Ba3Al4 (Immm)

The starting structure is a guess, made by putting other elements into a known structure and scaling its cell.

Method
We optimised the atoms and lattice with plane-wave PBEsol in our DFT code, keeping the symmetry. We then ran the hybrid HSE06 (our DFT code) and r2SCAN (GPAW) on the result. For comparison we relaxed it with the machine-learned potential PET-MAD-S 1.6.

Computing times, on virtual CPUs of a shared AMD EPYC server
Method | k-points | One run
PBEsol (our DFT code) | 8×8×8 | 66 s on 1 CPU
r2SCAN (GPAW) | 8×8×8 | not given
TASK (VASP) | 8×8×8 | not given
HISS (our DFT code) | 8×8×8 | 46 s on 12 CPUs
HSE06 (our DFT code) | 8×8×8 | 45 s on 12 CPUs
PET-MAD-S 1.6 | n/a | under 1 s on 1 CPU
One run is the wall time to compute the 7-atom cell from scratch, at fixed geometry with those k-points, plus any analysis of its bands, orbitals and charges, which differs between methods.

HSE06 tends to make a metal's bands too wide and its moments too large, so a GGA is often nearer to measurement. The density of states is a broadened average over interpolated bands, and can be 20% or more from the value at the Fermi level itself.

Properties
Formation energy (eV/atom): PBEsol gives −0.141, PET-MAD-S 1.6 gives −0.241
Volume per atom (Å³): PBEsol gives 33.75, PET-MAD-S 1.6 gives 35.12
Bulk modulus (GPa): PBEsol gives 26, PET-MAD-S 1.6 gives 27
Density of states at E_F (states/eV per atom): PBEsol gives 1.09, HSE06 gives 0.77, r2SCAN gives 0.93
Shear modulus (GPa): PBEsol gives 12, PET-MAD-S 1.6 gives 15
Debye temperature from elasticity (K): PBEsol gives 183, PET-MAD-S 1.6 gives 208
Highest phonon at Γ (cm⁻¹): PBEsol gives 312, PET-MAD-S 1.6 gives 284

It has no band gap in PBEsol. It has none in HISS or HSE06 either.

Stability
At 0 K, PBEsol finds no imaginary vibration at the zone centre.

Structure
The crystal is orthorhombic (Immm). Its primitive cell in extended XYZ format, in Å:
7
Lattice="-4.5651 0 0 0 5.0827 0 2.2825 -2.5413 -10.1805" pbc="T T T"
Al -2.283 2.541 -1.33
Al 0 0 -8.85
Al 0 2.541 -2.638
Al -2.283 0 -7.542
Ba 0 0 0
Ba 0 2.541 -6.422
Ba -2.283 0 -3.758